Relaxed point defects in HgCd4Te5 (R3m)

Each is one defect in a periodic cell, named by the atoms that it adds and removes. Nearby atoms may have rearranged, and its site needn't be the most stable one. Unless it was free, the lattice is the bulk crystal's, which may come from another functional.

Na in place of one Cd atom (Cd27Hg7NaTe35, charge +1), relaxed in r2SCAN+rVV10:
70
Lattice="-9.2207 -7.9853 0 2.3052 -11.978 0 0 -2.6618 18.8117" pbc="T T T"
Hg -4.564 -15.808 0.033
Hg -2.255 -12.002 0.014
Hg -4.607 -8.018 0.033
Hg -0.084 -7.812 0.034
Hg -2.391 -3.965 0.005
Te -4.304 -15.759 2.788
Te -6.902 -11.856 2.803
Te -2.244 -11.803 2.823
Te -4.776 -7.877 2.841
Te -0.308 -7.798 2.795
Te -2.214 -3.78 2.808
Na -6.909 -16.786 3.124
Te -6.962 -19.68 3.729
Cd -4.549 -13.146 3.659
Cd -4.432 -5.229 3.75
Cd 0.029 -5.21 3.685
Cd -2.496 -9.191 3.784
Cd -0.138 -13.238 3.99
Cd -6.911 -9.31 3.974
Te -6.913 -17.989 6.009
Te -4.529 -13.456 6.512
Te -0.076 -5.421 6.521
Te -2.24 -9.417 6.587
Te -4.645 -5.523 6.557
Te -6.805 -9.636 6.749
Te -0.144 -13.586 6.763
Cd -4.612 -18.918 7.459
Cd 0.004 -10.887 7.478
Cd -4.412 -10.856 7.612
Cd -2.332 -6.787 7.565
Cd -0.03 -2.789 7.57
Cd -2.423 -14.948 7.671
Cd -6.917 -14.11 7.686
Te -4.656 -18.638 10.261
Te 0.037 -10.664 10.282
Te -6.93 -14.68 10.384
Te -2.321 -14.678 10.441
Te -4.587 -10.701 10.401
Te -2.331 -6.663 10.359
Te 0.022 -2.702 10.381
Cd -4.659 -8.004 11.211
Cd -6.907 -19.996 11.285
Cd -4.611 -16.026 11.312
Cd -2.247 -11.988 11.285
Cd -0.052 -8.029 11.269
Cd -2.282 -4.012 11.311
Cd -6.899 -12.005 11.355
Te -4.622 -7.954 14.028
Te -6.916 -19.962 14.102
Te -4.644 -15.971 14.118
Te -2.298 -11.963 14.097
Te -0.003 -8.006 14.084
Te -2.265 -3.964 14.119
Te -6.913 -11.958 14.163
Cd -2.286 -17.274 14.936
Cd -4.592 -13.306 15.022
Cd -6.886 -9.272 15.036
Cd -2.341 -9.294 14.991
Cd 0.012 -5.363 15.036
Cd -6.929 -17.32 15.059
Cd -0.006 -13.282 15.057
Te -2.283 -17.228 17.749
Te -4.55 -13.287 17.847
Te -2.4 -9.244 17.805
Te -6.937 -17.266 17.878
Te -0.035 -13.173 17.888
Te -6.842 -9.185 17.87
Te 0.001 -5.355 17.876
Hg -9.191 -10.603 18.107
Hg -6.826 -14.608 18.78

Na in place of one Cd atom (Cd63Hg16NaTe80, charge -1), relaxed in r2SCAN+rVV10:
160
Lattice="-18.4414 0 0 -9.2207 -15.9707 0 -9.2207 5.3236 18.8117" pbc="T T T"
Hg -18.441 -15.96 0.007
Hg -23.038 -7.993 0.009
Hg -13.844 -7.995 0.01
Hg -9.22 -7.986 0.002
Hg -16.131 -3.994 0
Hg -11.523 -3.995 0.002
Hg -6.915 -3.996 0.002
Hg -18.441 -0.002 0.009
Hg -13.828 -0.003 0
Te -25.361 -11.976 2.825
Te -20.74 -11.97 2.803
Te -16.138 -11.973 2.804
Te -11.523 -11.976 2.826
Te -23.045 -7.982 2.838
Te -18.437 -7.984 2.807
Te -13.834 -7.985 2.839
Te -9.22 -7.984 2.836
Te -20.746 -3.984 2.825
Te -16.135 -3.983 2.828
Te -11.529 -3.986 2.835
Te -6.911 -3.986 2.835
Te -18.441 0.005 2.833
Te -13.837 0.001 2.827
Te -9.222 0.01 2.837
Te -4.607 0 2.825
Cd -23.044 -13.302 3.735
Cd -18.441 -13.3 3.748
Cd -13.836 -13.305 3.741
Cd -20.738 -9.315 3.746
Cd -18.441 -5.326 3.741
Cd -27.663 -13.308 3.779
Cd -25.353 -9.318 3.762
Cd -16.14 -9.319 3.75
Cd -11.528 -9.318 3.765
Cd -23.047 -5.32 3.765
Cd -13.836 -5.322 3.764
Cd -9.221 -5.32 3.763
Cd -20.745 -1.328 3.779
Cd -16.14 -1.327 3.784
Cd -11.53 -1.324 3.766
Cd -6.915 -1.323 3.763
Te -23.029 -13.289 6.541
Te -13.849 -13.295 6.548
Te -18.438 -5.337 6.548
Te -27.661 -13.317 6.587
Te -18.443 -13.302 6.57
Te -25.356 -9.313 6.587
Te -20.736 -9.305 6.567
Te -16.133 -9.316 6.572
Te -11.521 -9.316 6.589
Te -23.05 -5.309 6.59
Te -13.834 -5.315 6.588
Te -9.223 -5.319 6.589
Te -20.736 -1.322 6.586
Te -16.151 -1.319 6.589
Te -11.537 -1.33 6.59
Te -6.916 -1.326 6.586
Cd -27.659 -10.663 7.537
Cd -23.04 -10.64 7.513
Cd -18.439 -10.644 7.519
Cd -13.831 -10.649 7.525
Cd -25.353 -6.651 7.528
Cd -16.139 -6.657 7.521
Cd -11.532 -6.655 7.529
Cd -20.742 -6.648 7.521
Cd -13.856 -2.651 7.541
Cd -9.225 -2.655 7.529
Cd -23.039 -2.644 7.54
Cd -20.777 1.348 7.542
Cd -11.526 1.335 7.519
Cd -6.918 1.339 7.518
Cd -16.101 1.356 7.534
Cd -18.442 -2.694 7.552
Te -23.014 -10.604 10.335
Te -18.439 -10.642 10.343
Te -13.834 -10.621 10.344
Te -20.761 -6.659 10.341
Te -16.124 -6.682 10.342
Te -11.519 -6.651 10.349
Te -25.359 -6.641 10.349
Te -18.448 -2.704 10.328
Te -9.231 -2.663 10.349
Te -11.497 1.328 10.34
Te -6.95 1.345 10.34
Te -20.801 1.373 10.317
Te -16.054 1.379 10.308
Te -27.642 -10.647 10.356
Te -13.848 -2.668 10.359
Te -23.06 -2.635 10.357
Cd -25.299 -11.982 11.247
Cd -20.733 -3.986 11.248
Cd -29.976 -11.986 11.259
Cd -20.74 -11.984 11.279
Cd -16.129 -11.967 11.28
Cd -27.658 -7.996 11.276
Cd -23.054 -7.967 11.286
Cd -18.45 -7.979 11.279
Cd -13.824 -7.982 11.286
Cd -25.349 -3.975 11.276
Cd -16.188 -4.017 11.26
Cd -11.547 -3.986 11.276
Na -18.418 0.038 11.337
Cd -13.826 0.017 11.252
Cd -9.221 -0.005 11.286
Cd -23.057 0.06 11.262
Te -34.57 -11.977 14.106
Te -29.953 -11.973 14.101
Te -25.365 -11.978 14.089
Te -32.268 -7.983 14.109
Te -27.659 -7.984 14.103
Te -23.056 -7.982 14.108
Te -18.444 -7.978 14.106
Te -25.359 -3.988 14.103
Te -20.76 -3.983 14.091
Te -16.134 -3.989 14.101
Te -11.529 -3.99 14.103
Te -23.05 -0.005 14.101
Te -13.836 -0.012 14.093
Te -9.221 0 14.108
Te -11.53 3.99 14.105
Te -18.444 -0.004 14.243
Cd -29.964 -9.327 15.031
Cd -25.357 -9.335 15.027
Cd -20.75 -9.317 15.038
Cd -16.136 -9.313 15.039
Cd -27.664 -5.323 15.025
Cd -23.046 -5.316 15.029
Cd -18.451 -5.303 15.026
Cd -13.843 -5.318 15.03
Cd -25.348 -1.324 15.032
Cd -11.538 -1.325 15.03
Cd -13.849 2.648 15.021
Cd -23.033 2.656 15.029
Cd -9.219 2.662 15.038
Cd -20.739 -1.329 15.073
Cd -16.148 -1.327 15.071
Cd -18.437 2.643 15.07
Te -27.661 -5.32 17.845
Te -34.577 -9.314 17.864
Te -29.967 -9.314 17.856
Te -25.356 -9.317 17.853
Te -20.747 -9.315 17.863
Te -32.273 -5.32 17.855
Te -23.052 -5.32 17.854
Te -18.445 -5.318 17.855
Te -29.966 -1.328 17.854
Te -25.356 -1.327 17.856
Te -20.77 -1.343 17.899
Te -16.113 -1.343 17.899
Te -27.661 2.664 17.863
Te -23.048 2.664 17.857
Te -18.439 2.688 17.896
Te -13.833 2.661 17.85
Hg -29.966 -6.655 18.79
Hg -25.358 -6.658 18.791
Hg -20.748 -6.653 18.81
Hg -16.139 -6.651 18.808
Hg -27.661 -2.663 18.793
Hg -11.53 1.329 18.808
Hg -13.835 5.317 18.808

One Hg vacancy (Cd28Hg6Te35), relaxed in r2SCAN+rVV10:
69
Lattice="9.2207 7.9853 0 -11.5258 3.9927 0 -11.5258 1.3309 18.8117" pbc="T T T"
Te -11.536 3.997 2.523
Te -6.939 3.988 2.791
Te -2.3 3.991 2.801
Te 2.265 3.982 2.798
Te -4.625 8.008 2.797
Te -0.01 8.015 2.793
Te 4.619 7.968 2.802
Cd -0.019 2.528 3.698
Cd -9.335 2.733 3.687
Cd -4.613 2.656 3.708
Cd -6.936 6.657 3.709
Cd -2.315 6.67 3.712
Cd 2.292 6.653 3.706
Cd -4.494 10.712 3.697
Te -9.233 2.668 6.543
Te -11.534 6.646 6.549
Te -4.608 10.654 6.55
Te -4.616 2.662 6.562
Te -6.923 6.655 6.561
Te -2.315 6.655 6.563
Te 2.297 6.656 6.557
Cd -13.833 5.323 7.52
Cd -9.229 5.322 7.512
Cd -4.619 5.324 7.519
Cd -0.007 5.317 7.499
Cd -6.913 9.321 7.497
Cd -2.306 9.319 7.511
Cd 2.296 9.32 7.503
Te -6.913 1.326 10.347
Te -9.221 5.322 10.35
Te -11.524 9.315 10.34
Te -6.908 9.318 10.34
Te -2.303 9.315 10.349
Te -13.827 5.331 10.359
Te -4.618 5.321 10.358
Cd -16.127 3.989 11.313
Cd -11.522 3.988 11.316
Cd -6.921 3.983 11.32
Cd -13.829 7.998 11.318
Cd -9.215 7.988 11.302
Cd -4.606 7.984 11.314
Cd 0.005 7.98 11.314
Te -16.113 3.98 14.148
Te -11.514 3.976 14.143
Te -13.82 8.002 14.149
Te -9.213 7.984 14.131
Te -4.589 7.986 14.142
Te -11.531 11.985 14.141
Te -6.925 3.984 14.151
Cd -11.518 6.639 15.092
Cd -16.125 6.653 15.075
Cd -6.896 6.66 15.093
Cd -9.223 10.652 15.09
Cd -13.818 2.656 15.169
Cd -9.204 2.66 15.192
Cd -13.818 10.639 15.189
Te -6.91 6.628 17.914
Te -16.133 6.654 17.903
Te -11.54 6.665 17.913
Te -9.196 10.66 17.914
Te -13.567 2.499 17.967
Te -21.036 6.501 17.976
Te -13.817 10.977 17.973
Hg -13.85 5.158 18.746
Hg -9.21 5.172 18.738
Hg -18.573 5.437 18.729
Hg -15.956 9.378 18.74
Hg -11.65 9.389 18.729
Hg -6.783 9.38 18.746

One interstitial H atom (Cd28HHg7Te35, charge +1), relaxed in r2SCAN+rVV10:
71
Lattice="-9.2207 -7.9853 0 2.3052 -11.978 0 0 -2.6618 18.8117" pbc="T T T"
Hg 2.274 -11.939 0.015
Hg -4.399 -16.088 0.08
Hg -2.25 -12.047 0.069
Hg -0.199 -8.053 0.095
Hg -2.308 -4.023 0.065
Hg -6.911 -11.224 0.244
Te -6.904 -19.972 2.824
Te -4.625 -7.98 2.809
Te -4.621 -15.958 2.855
Te -6.915 -11.975 2.895
Te -2.286 -11.941 2.855
Te 0.005 -7.97 2.863
Te -2.335 -3.971 2.852
Cd -6.912 -17.328 3.772
Cd -4.559 -13.301 3.775
Cd 0.013 -13.29 3.787
Cd -6.904 -9.292 3.83
Cd -2.318 -9.279 3.787
Cd -4.624 -5.338 3.783
Cd -0.047 -5.31 3.775
Te -6.915 -17.301 6.584
Te -4.617 -13.308 6.586
Te -0.006 -13.308 6.595
Te -6.92 -9.305 6.631
Te -2.303 -9.312 6.593
Te -4.611 -5.322 6.592
Te 0.003 -5.325 6.585
Cd -4.608 -18.62 7.544
Cd -6.913 -14.649 7.524
Cd -2.309 -14.642 7.523
Cd -4.602 -10.651 7.521
Cd 0.007 -10.65 7.526
Cd -2.3 -6.654 7.526
Cd -0.008 -2.672 7.522
Te -6.918 -14.639 10.343
Te -2.302 -14.635 10.342
Te -4.607 -10.646 10.338
Te -0.002 -10.638 10.344
Te -2.312 -6.652 10.343
Te -0.007 -2.67 10.336
Te -4.614 -18.623 10.359
Cd -6.918 -19.978 11.243
Cd -4.603 -15.963 11.266
Cd -6.91 -11.978 11.252
Cd -2.298 -11.979 11.266
Cd -4.612 -7.99 11.264
Cd -0.002 -7.981 11.267
Cd -2.306 -3.999 11.273
Te -6.924 -20 14.068
Te -4.593 -15.968 14.096
Te -6.915 -11.961 14.082
Te -2.31 -11.988 14.093
Te -4.609 -7.991 14.092
Te -0.01 -7.978 14.097
Te -2.302 -4.003 14.094
Cd -6.909 -17.319 14.888
Cd -2.293 -17.319 15.002
Cd -4.629 -13.306 14.987
Cd -0.007 -13.326 15.009
Cd -6.906 -9.31 15.02
Cd -2.305 -9.335 14.998
Cd 0.024 -5.318 14.986
Te -6.911 -17.699 17.751
Te -2.268 -17.304 17.829
Te -4.523 -13.329 17.825
Te -0.028 -13.308 17.838
Te -6.913 -9.367 17.846
Te -2.334 -9.283 17.826
Te -0.071 -5.29 17.822
H -6.843 -16.092 18.236
Hg -4.583 -10.672 18.802

One interstitial H atom (Cd64HHg16Te80, charge -1), relaxed in r2SCAN+rVV10:
161
Lattice="-18.4414 0 0 -9.2207 -15.9707 0 -9.2207 5.3236 18.8117" pbc="T T T"
Hg -20.745 -11.981 0.003
Hg -16.129 -11.975 0.009
Hg -11.521 -11.962 0.045
Hg -18.429 -7.99 0.008
Hg -13.834 -7.993 0.001
Hg -16.117 -4.004 0.05
Hg -11.525 -4.003 0
Te -25.352 -11.98 2.821
Te -20.741 -11.978 2.83
Te -16.128 -11.971 2.836
Te -23.046 -7.991 2.809
Te -18.433 -7.983 2.833
Te -13.845 -7.995 2.833
Te -9.231 -7.99 2.825
Te -20.757 -3.983 2.77
Te -11.531 -4.006 2.826
Te -6.897 -3.99 2.784
Te -18.43 -0.002 2.816
Te -13.824 -0.001 2.823
Te -9.215 -0.003 2.811
Te -4.601 -0.021 2.773
Te -11.515 -11.971 2.864
Te -16.122 -3.992 2.866
Cd -13.827 -13.337 3.73
Cd -25.356 -9.315 3.738
Cd -23.041 -5.328 3.747
Cd -18.461 -5.311 3.733
Cd -9.204 -5.319 3.726
Cd -20.739 -1.335 3.748
Cd -11.519 -1.34 3.739
Cd -6.906 -1.334 3.747
Cd -27.646 -13.322 3.763
Cd -23.049 -13.313 3.758
Cd -18.434 -13.316 3.755
Cd -20.742 -9.315 3.759
Cd -16.147 -9.321 3.794
Cd -11.536 -9.307 3.773
Cd -13.824 -5.342 3.772
Cd -16.131 -1.32 3.766
Te -27.654 -13.32 6.585
Te -23.056 -13.315 6.582
Te -18.435 -13.294 6.574
Te -13.835 -13.332 6.562
Te -25.377 -9.319 6.558
Te -20.723 -9.327 6.577
Te -16.174 -9.341 6.614
Te -11.543 -9.32 6.591
Te -23.049 -5.334 6.575
Te -18.454 -5.328 6.565
Te -13.84 -5.34 6.589
Te -9.214 -5.33 6.56
Te -11.532 -1.355 6.558
Te -20.744 -1.34 6.575
Te -16.136 -1.326 6.587
Te -6.912 -1.341 6.574
Cd -27.673 -10.657 7.515
Cd -13.847 -10.67 7.516
Cd -23.053 -10.635 7.474
Cd -25.355 -6.666 7.517
Cd -20.752 -6.673 7.528
Cd -16.154 -6.668 7.52
Cd -11.521 -6.654 7.52
Cd -23.048 -2.674 7.521
Cd -18.438 -2.673 7.518
Cd -13.839 -2.675 7.517
Cd -9.223 -2.67 7.514
Cd -20.745 1.321 7.515
Cd -11.513 1.316 7.474
Cd -6.93 1.317 7.521
Cd -16.135 1.327 7.559
Cd -18.459 -10.666 7.663
Te -27.714 -10.656 10.329
Te -13.902 -10.669 10.34
Te -23.138 -10.554 10.278
Te -16.187 -6.704 10.342
Te -11.531 -6.658 10.343
Te -25.369 -6.648 10.339
Te -20.719 -6.648 10.348
Te -23.053 -2.666 10.343
Te -18.445 -2.655 10.34
Te -13.866 -2.702 10.33
Te -9.219 -2.682 10.338
Te -11.486 1.211 10.28
Te -20.738 1.324 10.338
Te -6.894 1.338 10.342
Te -18.726 -10.816 10.442
Te -16.112 1.348 10.369
Cd -16.288 -11.938 11.239
Cd -18.471 -8.148 11.238
Cd -30.022 -11.982 11.271
Cd -25.376 -11.939 11.303
Cd -27.665 -8.003 11.273
Cd -13.847 -7.997 11.257
Cd -23.041 -7.938 11.281
Cd -25.358 -3.999 11.285
Cd -20.742 -3.991 11.279
Cd -16.167 -4.04 11.271
Cd -11.544 -3.99 11.275
Cd -23.042 -0.004 11.279
Cd -18.415 0.012 11.272
Cd -13.808 -0.034 11.302
Cd -9.174 -0.023 11.281
Cd -21.349 -12.325 11.564
H -13.702 2.736 12.295
Te -34.524 -11.972 14.079
Te -25.469 -11.902 14.127
Te -27.658 -7.971 14.101
Te -23.031 -7.981 14.106
Te -13.823 -7.987 14.093
Te -18.403 -7.948 14.077
Te -29.953 -4.001 14.102
Te -25.342 -3.989 14.109
Te -20.741 -3.99 14.103
Te -16.131 -3.998 14.098
Te -13.823 -0.14 14.126
Te -27.648 0.004 14.107
Te -23.043 -0.006 14.104
Te -18.441 -0.005 14.1
Te -20.746 3.99 14.1
Te -20.556 -11.867 14.27
Cd -13.799 2.676 14.25
Cd -29.96 -9.319 15.04
Cd -16.134 -9.322 15.041
Cd -27.65 -5.32 15.043
Cd -23.04 -5.327 15.044
Cd -18.432 -5.313 15.04
Cd -13.825 -5.327 15.037
Cd -25.349 -1.329 15.047
Cd -20.743 -1.336 15.043
Cd -23.036 2.655 15.042
Cd -25.35 -9.264 15.08
Cd -20.689 -9.21 15.112
Cd -16.165 -1.359 15.078
Cd -11.481 -1.357 15.081
Cd -18.472 2.641 15.076
Cd -9.105 2.648 15.104
Te -13.826 2.658 17.506
Te -34.571 -9.32 17.862
Te -29.965 -9.318 17.865
Te -25.33 -9.313 17.892
Te -20.757 -9.289 17.921
Te -32.272 -5.327 17.861
Te -27.654 -5.322 17.866
Te -23.041 -5.322 17.867
Te -18.445 -5.321 17.863
Te -29.945 -1.313 17.893
Te -25.348 -1.326 17.87
Te -20.751 -1.337 17.863
Te -16.148 -1.309 17.891
Te -27.64 2.634 17.915
Te -18.427 2.636 17.89
Te -23.05 2.651 17.864
Hg -11.65 1.414 18.737
Hg -13.817 5.159 18.739
Hg -16.142 -6.662 18.804
Hg -18.444 -2.666 18.809
Hg -13.83 -2.656 18.775
Hg -15.984 1.412 18.758
Hg -23.051 5.309 18.806
Hg -18.431 5.312 18.778
Hg -9.226 5.313 18.78
